Relaxed structures from a DFT study of an O vacancy holding one H in amorphous In-Ga-Zn oxide (In:Ga:Zn = 3:2:1)

They can include metastable forms and reference structures, such as a clean host or a free molecule. Learned potentials proposed many of the starting structures, and made any amorphous part.

A periodic cell (Ga24HIn36O101Zn12, charge -1), relaxed in r2SCAN:
174
Lattice="12.9878 0 0 0 12.9878 0 0 0 12.9878" pbc="T T T"
O 10.242 11.442 0.094
O 0.679 11.718 0.107
In 0.295 4.456 0.216
O 8.985 9.184 0.385
Ga 10.359 0.289 0.48
O 0.7 2.482 0.797
O 12.275 9.438 0.795
O 2.906 5.783 0.944
In 2.686 11.888 0.852
Ga 0.442 8.056 0.965
Ga 4.211 4.439 1.061
O 5.48 0.543 1.153
In 7.418 1.404 1.218
O 10.584 6.764 1.296
O 7.547 3.531 1.409
O 5.64 5.529 1.438
O 6.573 8.089 1.362
O 0.143 6.258 1.497
O 11.609 4.044 1.607
In 8.627 7.463 1.561
In 5.95 10.14 1.594
Ga 12.489 11.178 1.563
O 9.585 1.409 1.827
Zn 9.333 10.484 1.8
O 11.745 12.927 1.949
O 3.973 10.802 2.028
In 11.87 2.101 2.241
O 7.624 11.286 2.171
In 2.077 2.426 2.326
Ga 11.54 5.678 2.416
O 1.592 8.336 2.373
O 4.043 3.182 2.46
O 2.765 0.402 2.617
In 1.98 6.334 2.807
O 10.932 10.619 2.819
O 0.862 10.973 2.874
Ga 7.322 4.426 2.988
In 5.601 7.107 3.006
In 4.814 0.636 3.104
O 1.553 4.327 3.129
O 7.663 6.234 3.125
O 8.916 8.426 3.428
O 6.937 1.206 3.534
O 0.513 1.707 3.585
O 5.357 9.242 3.596
Zn 9.099 1.715 3.711
Zn 10.871 12.323 3.75
O 3.86 6.363 3.88
Ga 0.886 9.314 3.858
Ga 3.861 10.475 3.865
O 8.59 3.572 4.047
O 12.351 8.129 3.96
In 1.281 12.721 4.043
Zn 4.057 4.35 4.082
In 7.443 12.034 4.104
O 11.068 5.553 4.193
O 5.35 11.86 4.244
O 10.981 2.45 4.274
O 5.992 4.292 4.317
In 10.627 9.141 4.318
O 2.677 9.149 4.62
O 9.241 12.953 4.583
Ga 8.265 7.195 4.743
Ga 10.167 4.051 4.858
Zn 1.179 4.403 4.998
O 1.236 6.39 5.034
O 2.913 11.706 5.022
O 12.347 12.634 4.994
O 4.593 1.403 5.088
O 6.424 7.537 5.256
Ga 6.117 9.372 5.338
In 6.467 2.486 5.371
Zn 12.311 6.787 5.366
O 7.619 10.384 5.403
O 2.968 3.722 5.606
O 0.334 10.061 5.572
In 12.4 1.71 5.695
O 10.517 10.701 5.684
In 2.944 7.367 5.75
O 1.509 0.945 5.933
Ga 3.062 1.913 5.919
O 8.167 5.688 5.898
O 9.46 8.013 6.005
O 12.97 3.686 6.245
Zn 4.622 12.183 6.207
Ga 12.115 11.297 6.308
O 8.157 1.942 6.414
Zn 9.28 0.307 6.546
In 6.147 5.674 6.483
O 4.893 10.097 6.48
In 2.077 10.498 6.606
O 10.242 3.947 6.733
O 4.111 6.073 6.813
O 5.697 3.627 7.032
In 9.018 9.866 6.951
O 11.061 0.81 7.106
O 11.514 6.38 7.085
Ga 11.898 4.612 7.39
O 2.565 8.66 7.406
O 5.826 0.029 7.485
In 9.395 6.239 7.483
In 3.651 4.204 7.67
O 3.252 1.907 7.773
Ga 8.771 2.983 7.801
O 0.223 11.639 7.762
O 8.771 11.876 7.801
O 3.077 11.914 7.878
In 1.599 0.409 8.044
Zn 4.392 9.529 8.22
O 0.114 1.816 8.343
O 7.377 9.544 8.358
O 10.666 9.992 8.364
O 8.437 4.619 8.558
O 6.102 6.164 8.642
In 5.154 1.615 8.731
H 9.574 1.972 8.729
In 6.771 11.613 8.681
Ga 11.357 1.192 8.923
O 2.021 4.452 8.926
O 9.359 7.507 9.131
O 7.117 2.277 9.241
O 12.21 4.43 9.189
Zn 1.812 8.428 9.22
Ga 0.678 3.26 9.303
O 0.195 7.435 9.384
Ga 9.766 11.371 9.377
O 4.603 3.592 9.549
In 11.354 8.366 9.487
In 6.627 4.34 9.618
O 3.87 8.393 9.711
O 5.06 10.79 9.655
Ga 12.937 11.369 9.668
O 11.249 12.45 9.705
Ga 5.028 6.989 9.834
Ga 8.013 8.581 9.81
O 1.611 10.288 9.834
In 3.196 11.887 10.163
O 1.137 12.843 10.185
O 8.069 12.339 10.263
O 4.482 0.583 10.429
Zn 12.951 5.89 10.46
O 9.106 9.959 10.655
O 6.497 7.986 10.796
O 12.181 10.035 10.778
In 7.943 1.384 10.942
In 2.978 4.155 10.878
O 1.144 2.792 11.012
O 3.971 6.045 11.041
In 11.008 2.885 11.053
In 4.838 9.581 11.434
O 10.995 7.542 11.489
O 8.99 3.157 11.573
O 6.501 4.989 11.595
O 1.416 5.483 11.73
Zn 1.215 10.036 11.804
O 11.59 4.845 11.862
O 3.199 10.815 12.016
In 0.738 0.958 12.114
In 8.181 11.229 12.185
O 6.58 2.224 12.277
In 10.79 9.488 12.295
In 4.619 1.438 12.375
Ga 2.838 6.89 12.375
O 1.464 8.17 12.419
O 11.584 1.329 12.506
Ga 10.379 6.132 12.496
O 3.815 3.378 12.624
Ga 7.757 4.105 12.631
O 6.26 10.625 12.579
O 8.515 0.302 12.72
O 2.724 0.644 12.744
In 6.093 6.762 12.671
O 4.368 8.001 12.736
O 8.558 5.907 12.888

A periodic cell (Ga24HIn36O101Zn12, charge -1), relaxed in HSE06:
174
Lattice="12.9878 0 0 0 12.9878 0 0 0 12.9878" pbc="T T T"
O 10.194 11.445 0.079
O 0.718 11.682 0.144
In 0.27 4.448 0.19
O 9.014 9.15 0.41
Ga 10.356 0.289 0.472
O 0.715 2.493 0.787
O 12.27 9.433 0.809
In 2.717 11.904 0.848
O 2.896 5.798 0.935
Ga 4.198 4.457 1.038
Ga 0.438 8.046 0.976
O 5.483 0.581 1.162
In 7.421 1.424 1.21
O 10.557 6.7 1.298
O 7.551 3.542 1.399
O 5.624 5.55 1.395
O 6.579 8.089 1.367
O 0.131 6.245 1.482
O 11.621 4.004 1.595
In 8.63 7.451 1.575
In 5.968 10.13 1.595
Ga 12.511 11.166 1.586
O 9.583 1.393 1.824
Zn 9.333 10.489 1.781
O 11.742 12.91 1.937
O 3.995 10.812 2.021
In 11.886 2.076 2.237
O 7.621 11.269 2.187
In 2.073 2.426 2.325
O 4.01 3.213 2.433
Ga 11.546 5.635 2.395
O 1.564 8.305 2.402
O 2.785 0.408 2.633
In 1.975 6.309 2.8
O 10.917 10.62 2.829
O 0.85 10.966 2.917
Ga 7.351 4.416 2.993
In 5.595 7.096 2.982
In 4.83 0.619 3.11
O 1.53 4.318 3.134
O 7.634 6.233 3.129
O 8.926 8.39 3.441
O 6.948 1.197 3.535
O 0.522 1.675 3.565
O 5.36 9.238 3.587
Zn 9.097 1.708 3.708
Zn 10.887 12.314 3.772
O 3.862 6.356 3.855
Ga 0.889 9.305 3.882
Ga 3.873 10.472 3.852
O 8.646 3.587 4.018
O 12.341 8.16 4.01
Zn 4.074 4.345 4.076
In 7.459 12.036 4.097
In 1.298 12.717 4.052
O 11.121 5.518 4.177
O 5.371 11.858 4.243
O 11.006 2.417 4.264
O 6.008 4.239 4.28
In 10.607 9.144 4.318
O 2.695 9.143 4.616
O 9.247 12.947 4.595
Ga 10.219 4.027 4.835
Ga 8.238 7.2 4.756
Zn 1.196 4.401 5.014
O 1.247 6.387 5.037
O 2.934 11.7 5.012
O 12.364 12.625 5.02
O 4.601 1.396 5.086
O 6.409 7.549 5.265
Ga 6.118 9.381 5.326
In 6.448 2.487 5.382
Zn 12.316 6.775 5.361
O 7.621 10.391 5.4
O 2.978 3.704 5.603
O 0.386 10.057 5.606
In 12.409 1.696 5.699
In 2.946 7.362 5.739
O 10.549 10.677 5.703
O 1.519 0.941 5.931
Ga 3.074 1.902 5.926
O 8.14 5.71 5.916
O 9.431 8.026 6.017
O 12.953 3.674 6.232
Zn 4.659 12.175 6.201
Ga 12.151 11.265 6.315
O 8.137 1.959 6.404
In 6.142 5.701 6.516
O 4.897 10.099 6.474
Zn 9.277 0.33 6.559
In 2.139 10.482 6.586
O 10.241 3.944 6.709
O 4.102 6.061 6.781
O 5.686 3.66 7.009
In 9.017 9.88 6.952
O 11.039 0.898 7.12
O 11.491 6.36 7.069
Ga 11.889 4.602 7.381
O 2.584 8.651 7.399
O 5.809 0.025 7.523
In 9.386 6.264 7.48
In 3.658 4.204 7.661
O 3.254 1.884 7.773
Ga 8.8 3.017 7.757
O 0.203 11.649 7.789
O 8.777 11.881 7.807
O 3.059 11.892 7.894
In 1.597 0.383 8.038
Zn 4.423 9.54 8.231
O 0.138 1.794 8.354
O 7.382 9.566 8.363
O 10.643 9.981 8.378
O 8.412 4.632 8.523
H 9.501 1.993 8.743
O 6.062 6.163 8.651
In 6.782 11.625 8.694
In 5.121 1.601 8.771
Ga 11.374 1.203 8.935
O 2.025 4.439 8.905
O 9.354 7.514 9.135
O 12.228 4.425 9.168
Zn 1.804 8.449 9.202
O 7.055 2.278 9.269
Ga 0.685 3.252 9.291
O 0.173 7.461 9.383
Ga 9.773 11.37 9.375
O 4.582 3.599 9.533
In 11.338 8.381 9.515
In 6.61 4.337 9.595
O 3.886 8.413 9.714
O 5.071 10.809 9.668
Ga 12.932 11.375 9.689
O 11.242 12.459 9.7
Ga 8.017 8.597 9.809
Ga 5.021 6.998 9.861
O 1.597 10.289 9.871
In 3.191 11.878 10.169
O 1.142 12.837 10.205
O 8.052 12.367 10.261
Zn 12.965 5.886 10.424
O 4.443 0.587 10.458
O 9.087 9.983 10.661
O 6.507 7.99 10.789
O 12.147 10.048 10.786
In 7.921 1.407 10.939
In 2.966 4.166 10.863
O 1.153 2.792 10.998
O 3.925 6.055 11.02
In 10.984 2.874 11.055
In 4.855 9.593 11.434
O 10.97 7.551 11.5
O 8.975 3.161 11.565
O 6.5 5.004 11.562
O 1.391 5.473 11.723
Zn 1.236 10.045 11.837
O 11.555 4.83 11.856
O 3.232 10.831 12.02
In 0.756 0.984 12.107
In 8.171 11.269 12.161
O 6.57 2.236 12.285
In 10.784 9.491 12.312
In 4.609 1.461 12.388
Ga 2.849 6.901 12.379
O 1.479 8.175 12.448
O 11.596 1.316 12.497
Ga 10.353 6.129 12.485
O 3.82 3.398 12.595
Ga 7.731 4.107 12.614
O 6.287 10.609 12.588
O 8.508 0.328 12.71
In 6.134 6.773 12.664
O 4.399 7.994 12.7
O 2.719 0.665 12.775
O 8.526 5.923 12.876

A periodic cell (Ga24HIn36O101Zn12, charge +1), relaxed in r2SCAN:
174
Lattice="12.9878 0 0 0 12.9878 0 0 0 12.9878" pbc="T T T"
O 0.604 12.036 0.217
In 0.567 4.444 0.256
O 8.993 9.526 0.341
Ga 10.262 0.318 0.419
O 10.803 11.567 0.436
O 12.444 9.451 0.734
O 0.945 2.453 0.893
O 2.858 5.648 0.859
Ga 0.465 7.958 0.856
In 2.589 11.817 0.93
Ga 4.277 4.426 1.007
O 5.485 0.549 1.14
In 7.452 1.189 1.253
O 5.676 5.559 1.336
O 10.56 6.744 1.317
O 7.481 3.396 1.364
O 6.596 8.182 1.35
O 11.689 3.913 1.49
O 0.149 6.215 1.473
In 8.653 7.645 1.523
Ga 12.414 11.274 1.548
In 5.961 10.186 1.616
Zn 9.355 10.726 1.836
O 9.483 1.082 1.915
O 4.056 10.944 2.089
O 1.689 8.237 2.219
O 7.602 11.421 2.174
In 12.053 2.032 2.301
Ga 11.536 5.544 2.301
O 2.729 0.413 2.541
In 2.202 2.468 2.506
O 4.109 3.278 2.46
O 1.026 10.914 2.634
O 12.145 12.906 2.724
In 2.049 6.282 2.785
O 10.957 10.561 2.842
Ga 7.395 4.42 2.906
In 5.636 7.108 2.929
O 7.691 6.246 3.042
In 4.787 0.467 3.089
O 1.442 4.339 3.082
O 8.967 8.436 3.424
O 6.924 1.161 3.565
O 5.312 9.21 3.615
Ga 1.003 9.307 3.561
Zn 9.152 1.705 3.764
O 0.662 1.797 3.82
O 8.775 3.606 3.838
O 3.91 6.37 3.861
Ga 3.893 10.496 3.9
In 1.158 12.662 3.941
Zn 10.838 12.148 3.988
Zn 4.169 4.375 4.119
O 11.201 5.522 4.128
In 7.463 12.048 4.179
O 11.077 2.418 4.295
O 6.105 4.288 4.29
O 12.564 8.397 4.304
In 10.672 9.118 4.339
O 5.395 11.821 4.316
O 2.56 9.23 4.604
Ga 8.296 7.162 4.685
O 9.255 12.974 4.678
Ga 10.233 4.058 4.841
O 2.92 11.784 4.9
O 4.521 1.392 4.988
Zn 1.205 4.421 4.976
O 1.307 6.387 4.979
O 6.469 7.495 5.229
In 6.416 2.422 5.317
Zn 12.402 6.737 5.335
O 0.153 11.271 5.288
Ga 6.091 9.32 5.36
O 7.607 10.325 5.368
O 2.965 3.654 5.532
O 10.535 10.778 5.618
In 12.517 1.852 5.758
O 8.259 5.652 5.841
In 2.926 7.442 5.779
Ga 2.988 1.82 5.857
O 1.424 0.837 6.034
O 9.497 8.03 5.966
Zn 4.568 12.146 6.22
O 8.193 2.038 6.319
O 0.123 3.755 6.362
In 6.159 5.65 6.389
In 1.854 10.645 6.404
O 4.838 10.025 6.465
Zn 9.217 0.389 6.649
O 10.372 3.776 6.704
Ga 11.86 11.459 6.708
O 11.313 0.348 6.831
O 4.069 6.066 6.813
O 5.665 3.616 6.93
In 9.002 9.874 6.889
O 11.518 6.35 7.021
O 2.26 8.798 7.274
O 5.87 0.028 7.412
Ga 11.912 4.617 7.442
In 9.42 6.292 7.445
In 3.6 4.144 7.587
O 3.294 1.834 7.7
O 3.098 11.809 7.728
O 8.767 11.846 7.747
Ga 8.803 2.99 7.784
O 0.284 11.545 7.905
In 1.684 0.37 8.117
Zn 4.042 9.922 8.239
O 10.777 10.097 8.224
O 7.406 9.56 8.334
O 0.016 1.758 8.362
O 8.575 4.644 8.538
O 6.22 6.243 8.517
In 5.238 1.654 8.635
In 6.689 11.56 8.63
O 9.596 1.571 8.709
Ga 11.335 0.995 8.768
O 2.036 4.093 9.014
O 7.173 2.38 9.148
O 9.429 7.588 9.069
Zn 1.779 8.49 9.144
O 12.179 4.451 9.239
Ga 9.728 11.379 9.327
Ga 0.517 3.178 9.448
O 4.699 3.653 9.411
O 0.192 7.462 9.393
In 6.704 4.432 9.519
In 11.379 8.455 9.486
Ga 5.053 7.087 9.625
O 3.838 8.445 9.555
O 11.257 12.389 9.723
Ga 8.037 8.575 9.76
O 4.973 10.896 9.765
Ga 0.06 11.397 9.769
O 1.735 10.352 9.881
O 7.998 12.266 10.177
O 1.181 12.929 10.217
O 4.519 0.696 10.341
H 11.306 1.92 10.289
Zn 12.973 5.918 10.491
O 9.187 9.978 10.592
In 3.197 12.041 10.555
In 8.229 1.345 10.652
O 6.503 8.011 10.702
In 3.186 4.191 10.783
O 12.285 10.059 10.811
O 4.064 6.085 10.858
O 0.503 2.81 11.258
In 4.761 9.504 11.405
O 6.612 4.893 11.55
O 11.006 7.733 11.497
In 11.172 3.08 11.648
O 1.543 5.366 11.608
O 9.094 3.06 11.662
Zn 1.278 9.788 11.712
O 11.637 5.091 11.945
In 8.01 11.119 12.041
O 6.749 1.992 12.148
O 3.087 10.622 12.179
In 0.797 0.96 12.274
In 4.721 1.394 12.328
Ga 2.936 6.801 12.291
O 1.474 7.965 12.305
In 10.874 9.652 12.335
O 2.875 0.39 12.471
O 3.934 3.34 12.537
Ga 7.554 3.69 12.532
Ga 10.326 6.341 12.459
O 8.626 0.101 12.563
In 6.298 6.755 12.583
O 6.12 10.631 12.566
O 8.481 6.432 12.747
O 4.444 7.881 12.69
O 11.628 1.443 12.986

A periodic cell (Ga24HIn36O101Zn12, charge +1), relaxed in HSE06:
174
Lattice="12.9878 0 0 0 12.9878 0 0 0 12.9878" pbc="T T T"
O 11.607 1.442 0.009
In 0.527 4.426 0.216
O 0.615 12.056 0.242
O 9.006 9.52 0.35
Ga 10.247 0.31 0.432
O 10.808 11.567 0.447
O 12.442 9.444 0.748
O 0.948 2.458 0.888
O 2.874 5.669 0.85
Ga 0.463 7.949 0.853
In 2.602 11.828 0.923
Ga 4.277 4.439 0.995
O 5.479 0.573 1.158
In 7.438 1.207 1.249
O 5.673 5.575 1.309
O 10.544 6.708 1.317
O 7.495 3.408 1.36
O 0.148 6.195 1.442
O 6.6 8.181 1.366
O 11.705 3.896 1.487
In 8.655 7.641 1.534
In 5.96 10.175 1.618
Ga 12.415 11.278 1.555
Zn 9.352 10.715 1.839
O 9.44 1.053 1.918
O 4.048 10.92 2.07
O 1.653 8.206 2.24
O 7.592 11.385 2.195
In 12.08 2.022 2.287
Ga 11.548 5.529 2.286
O 4.095 3.294 2.441
O 2.753 0.42 2.54
In 2.207 2.473 2.491
O 1.019 10.906 2.64
O 12.141 12.911 2.713
In 2.055 6.263 2.77
Ga 7.417 4.418 2.913
In 5.639 7.102 2.922
O 10.943 10.57 2.863
In 4.8 0.48 3.106
O 1.468 4.333 3.102
O 7.677 6.248 3.054
O 8.999 8.404 3.431
O 6.925 1.163 3.573
O 5.309 9.214 3.614
Ga 0.997 9.301 3.566
Zn 9.137 1.702 3.76
O 0.682 1.772 3.797
O 8.802 3.617 3.84
O 3.913 6.368 3.837
Ga 3.893 10.496 3.883
In 1.188 12.659 3.918
Zn 10.827 12.168 3.975
Zn 4.177 4.374 4.112
O 11.238 5.499 4.11
In 7.461 12.05 4.17
O 11.099 2.397 4.267
O 6.112 4.264 4.261
O 12.555 8.431 4.346
O 5.397 11.828 4.307
In 10.665 9.137 4.36
O 2.562 9.229 4.596
Ga 8.281 7.176 4.7
O 9.243 12.969 4.688
Ga 10.284 4.036 4.812
O 2.929 11.778 4.886
O 4.535 1.406 4.994
Zn 1.242 4.437 5
O 1.309 6.397 4.976
O 6.456 7.514 5.229
In 6.411 2.444 5.322
Zn 12.399 6.742 5.329
O 0.187 11.31 5.276
Ga 6.094 9.339 5.35
O 7.613 10.336 5.369
O 2.984 3.654 5.555
In 12.546 1.85 5.719
O 10.562 10.78 5.651
In 2.917 7.444 5.77
Ga 3.011 1.824 5.877
O 8.222 5.694 5.875
O 1.441 0.858 6.037
O 9.485 8.052 5.976
Zn 4.586 12.126 6.229
O 8.168 2.039 6.32
O 0.103 3.747 6.334
In 6.146 5.69 6.417
In 1.869 10.647 6.386
O 4.851 10.034 6.47
Zn 9.208 0.395 6.66
O 10.369 3.772 6.675
Ga 11.899 11.517 6.661
O 11.339 0.377 6.795
O 4.052 6.071 6.798
O 5.668 3.661 6.915
In 9.007 9.891 6.899
O 11.496 6.327 7.005
O 2.259 8.804 7.252
Ga 11.903 4.603 7.426
O 5.855 0.011 7.459
In 9.415 6.306 7.452
In 3.624 4.147 7.596
O 3.312 1.819 7.713
O 3.08 11.805 7.714
Ga 8.821 3.001 7.753
O 8.774 11.848 7.761
O 0.273 11.536 7.896
In 1.683 0.364 8.108
Zn 4.042 9.928 8.244
O 7.419 9.573 8.349
O 10.726 10.05 8.28
O 0.026 1.743 8.382
O 8.569 4.637 8.521
O 6.189 6.23 8.536
Ga 11.335 0.992 8.74
In 5.228 1.634 8.673
O 9.604 1.578 8.669
In 6.699 11.557 8.651
O 2.054 4.055 9.024
O 9.417 7.556 9.101
Zn 1.763 8.495 9.114
O 7.154 2.367 9.169
O 12.205 4.446 9.213
Ga 9.733 11.363 9.334
O 4.705 3.651 9.41
O 0.169 7.474 9.4
Ga 0.521 3.164 9.458
In 6.709 4.422 9.509
In 11.36 8.452 9.517
O 3.843 8.45 9.554
Ga 5.055 7.097 9.652
O 11.259 12.392 9.694
Ga 8.043 8.578 9.768
O 4.966 10.906 9.773
Ga 0.055 11.393 9.76
O 1.722 10.346 9.874
O 7.995 12.272 10.186
O 1.195 12.915 10.208
H 11.276 1.93 10.277
O 4.51 0.691 10.373
Zn 12.981 5.903 10.465
O 9.165 9.984 10.617
In 3.19 12.046 10.561
In 8.204 1.337 10.659
O 6.507 8.012 10.7
In 3.196 4.202 10.78
O 12.277 10.076 10.827
O 4.042 6.091 10.86
O 0.467 2.789 11.266
In 4.763 9.52 11.403
O 6.637 4.902 11.533
O 11.005 7.742 11.518
In 11.143 3.056 11.646
O 1.529 5.344 11.605
O 9.074 3.032 11.664
Zn 1.282 9.779 11.699
O 11.597 5.067 11.93
In 8.009 11.117 12.048
O 6.735 1.986 12.165
O 3.088 10.637 12.168
In 0.794 0.958 12.281
In 4.707 1.401 12.346
Ga 2.951 6.812 12.299
O 1.49 7.967 12.319
In 10.88 9.655 12.353
O 2.866 0.402 12.482
O 3.943 3.351 12.524
Ga 7.54 3.683 12.526
Ga 10.317 6.341 12.458
O 8.618 0.087 12.568
In 6.314 6.764 12.582
O 6.133 10.613 12.574
O 8.477 6.464 12.749
O 4.466 7.89 12.66

A periodic cell (Ga24HIn36O101Zn12, charge +1), relaxed in r2SCAN:
174
Lattice="12.9878 0 0 0 12.9878 0 0 0 12.9878" pbc="T T T"
O 10.287 11.48 0.162
In 0.562 4.567 0.294
O 0.59 12.015 0.285
O 8.986 9.247 0.36
Ga 10.222 0.282 0.652
O 0.813 2.537 0.798
O 12.348 9.55 0.777
In 2.641 11.911 0.805
O 2.777 5.69 0.899
Ga 4.189 4.426 1.039
Ga 0.464 8.14 0.983
O 5.447 0.557 1.129
In 7.355 1.453 1.238
O 10.603 6.891 1.301
O 6.563 8.123 1.3
O 7.415 3.594 1.406
O 5.539 5.609 1.359
O 11.636 4.055 1.479
O 0.162 6.332 1.494
In 8.603 7.515 1.545
In 5.924 10.167 1.559
Ga 12.411 11.275 1.625
Zn 9.311 10.487 1.832
O 9.422 1.444 1.895
O 3.953 10.867 1.998
In 11.888 2.118 2.185
O 7.6 11.304 2.15
O 11.613 12.977 2.151
Ga 11.555 5.7 2.309
In 2.095 2.447 2.398
O 1.638 8.393 2.367
O 4.043 3.225 2.465
O 2.723 0.417 2.592
In 1.974 6.382 2.822
In 5.578 7.156 2.944
O 10.898 10.635 2.858
O 0.782 11.019 2.942
Ga 7.329 4.47 2.999
In 4.778 0.569 3.075
O 1.483 4.364 3.1
O 7.605 6.285 3.106
O 8.867 8.461 3.419
O 6.886 1.216 3.534
O 0.501 1.713 3.6
O 5.347 9.262 3.553
Zn 9.067 1.746 3.792
Ga 3.851 10.504 3.829
O 8.673 3.659 3.94
O 3.865 6.381 3.866
Ga 0.909 9.358 3.873
Zn 10.831 12.293 3.918
O 12.389 8.2 3.958
Zn 4.082 4.385 4.072
O 11.178 5.614 4.099
In 7.433 12.043 4.084
In 1.235 12.732 4.082
O 11.009 2.495 4.244
O 5.347 11.839 4.236
O 6.007 4.325 4.333
In 10.606 9.11 4.297
O 2.702 9.176 4.617
Ga 10.241 4.148 4.707
Ga 8.197 7.233 4.742
O 9.19 12.983 4.676
Zn 1.22 4.46 4.99
O 1.279 6.43 5.019
O 2.908 11.75 4.981
O 4.562 1.347 5.063
O 12.244 12.757 5.233
In 6.377 2.473 5.326
Zn 12.36 6.852 5.335
O 6.365 7.564 5.265
Ga 6.093 9.408 5.31
O 7.612 10.396 5.398
In 12.477 1.848 5.608
O 2.986 3.718 5.574
O 0.404 10.107 5.621
In 3.013 7.367 5.731
O 10.54 10.68 5.67
O 1.496 0.995 5.946
Ga 3.073 1.908 5.909
O 8.137 5.72 5.898
O 9.446 8.024 5.977
Zn 4.646 12.225 6.202
O 8.123 2.055 6.283
O 0.087 3.732 6.307
Ga 12.126 11.215 6.371
In 6.128 5.654 6.461
O 4.879 10.136 6.469
Zn 9.018 0.326 6.607
O 10.335 4.141 6.564
In 2.19 10.509 6.586
O 4.093 6.034 6.88
In 9.015 9.869 6.942
O 5.682 3.578 7.014
O 11.58 6.501 7.066
O 5.93 0.033 7.446
Ga 11.965 4.735 7.356
In 9.429 6.265 7.435
O 2.629 8.645 7.361
O 10.301 1.548 7.545
Ga 9.055 3.024 7.527
In 3.656 4.13 7.668
O 3.315 1.886 7.753
O 0.148 11.764 7.799
O 8.787 11.854 7.813
O 3.093 11.978 7.836
In 1.593 0.446 8.038
Zn 4.447 9.528 8.213
O 12.942 1.76 8.339
O 7.392 9.559 8.382
O 10.711 10.022 8.354
O 8.695 4.506 8.539
O 6.269 6.142 8.604
In 5.297 1.644 8.673
In 6.77 11.616 8.728
Ga 11.306 1.132 9.004
O 2.066 4.098 9.07
O 12.184 4.493 9.147
O 9.396 7.52 9.094
Zn 1.862 8.39 9.119
O 7.321 2.224 9.217
Ga 0.504 3.215 9.376
O 0.241 7.445 9.417
Ga 9.755 11.361 9.399
O 4.772 3.622 9.501
In 11.39 8.38 9.461
In 6.849 4.305 9.556
O 3.938 8.343 9.661
O 1.669 10.287 9.671
O 5.034 10.802 9.66
Ga 0.005 11.391 9.656
O 11.246 12.444 9.738
Ga 5.164 6.985 9.764
Ga 8.064 8.584 9.811
H 10.624 2.098 10.087
In 3.21 11.95 10.167
O 1.165 12.877 10.175
O 8.108 12.329 10.28
O 4.57 0.603 10.353
Zn 12.975 5.895 10.476
O 9.153 9.97 10.661
In 3.234 4.226 10.827
O 6.536 7.999 10.783
O 12.301 10.069 10.798
In 8.014 1.386 10.993
O 0.214 2.696 11.11
O 4.129 6.092 11.059
In 4.795 9.57 11.415
O 6.605 5.013 11.516
O 10.968 7.678 11.46
O 1.547 5.383 11.599
Zn 1.277 9.806 11.568
In 11.124 3.094 11.722
O 9.058 3.171 11.722
O 11.712 5.093 11.935
O 3.07 10.753 11.973
In 0.693 0.926 12.226
In 8.166 11.199 12.209
In 4.66 1.415 12.319
O 6.598 2.246 12.252
In 10.839 9.588 12.303
Ga 2.866 6.872 12.357
O 1.423 8.059 12.388
Ga 10.395 6.298 12.5
O 6.207 10.646 12.541
O 2.763 0.588 12.556
O 3.802 3.346 12.596
In 6.079 6.777 12.613
Ga 7.77 4.16 12.66
O 8.463 0.265 12.764
O 11.504 1.376 12.831
O 4.327 8.023 12.756
O 8.596 5.952 12.914
